Relaxed point defects in AsSiH (P3m1)

Each is one defect in a periodic cell, named by the atoms that it adds and removes. Nearby atoms may have rearranged, and its site needn't be the most stable one. Unless it was free, the lattice is the bulk crystal's, which may come from another functional.

One Si vacancy (As24H24Si23), relaxed in r2SCAN:
71
Lattice="0 0 10.6089 10.9992 6.3504 0 -10.9992 6.3504 0" pbc="T T T"
As 3.749 4.281 0.015
As -5.498 7.394 0
As 1.821 7.417 0
As 1.701 1.35 0.101
As 0.187 3.973 0.101
As -7.386 4.35 0.134
As -1.758 7.304 0.134
As 5.507 7.451 0.083
As -3.626 10.569 0.083
As -3.621 4.186 0.205
As -0.018 10.647 0.205
As -1.754 1.104 0.75
Si 3.686 2.171 1.066
Si 1.89 5.282 1.066
Si 5.53 5.309 1.117
Si -3.663 8.408 1.094
Si 3.617 8.499 1.094
Si -1.674 5.124 1.202
Si -5.484 5.333 1.151
Si -9.232 5.513 1.202
Si 0.044 8.46 1.151
Si 7.193 8.475 1.349
Si -1.896 11.517 1.349
H -1.088 1.489 2.056
H 3.761 2.171 2.553
H 1.928 5.347 2.553
H 5.518 5.302 2.606
H -5.499 5.417 2.637
H -3.721 8.419 2.582
H 0.109 8.405 2.637
H 3.597 8.444 2.582
H -1.646 5.172 2.69
H -9.176 5.513 2.69
H 6.938 8.562 2.811
H -1.948 11.253 2.811
As 1.831 1.058 5.404
As -3.673 4.234 5.42
As -0.001 4.231 5.404
As 3.664 4.232 5.445
As 7.319 4.225 5.449
As -1.84 7.407 5.425
As 5.486 7.401 5.449
As 9.155 7.402 5.361
As -0.003 10.578 5.42
As 3.662 10.578 5.425
As -5.506 7.406 5.454
As 1.828 7.405 5.454
Si -0.019 2.105 6.437
Si 3.649 2.111 6.488
Si -9.172 5.297 6.467
Si -5.505 5.28 6.487
Si -1.832 5.284 6.467
Si 1.82 5.279 6.488
Si 5.493 5.288 6.506
Si 9.165 5.305 6.455
Si -3.665 8.459 6.499
Si -0.013 8.468 6.487
Si 3.66 8.472 6.499
Si 7.344 8.459 6.455
H -3.603 2.097 7.943
H -0.054 2.086 7.925
H 9.181 5.356 7.943
H 3.62 2.101 7.976
H -9.176 5.313 7.956
H -5.504 5.259 7.975
H -1.82 5.273 7.956
H 1.797 5.259 7.976
H 5.496 5.29 7.994
H -3.646 8.451 7.987
H -0.031 8.479 7.975
H 3.663 8.492 7.987
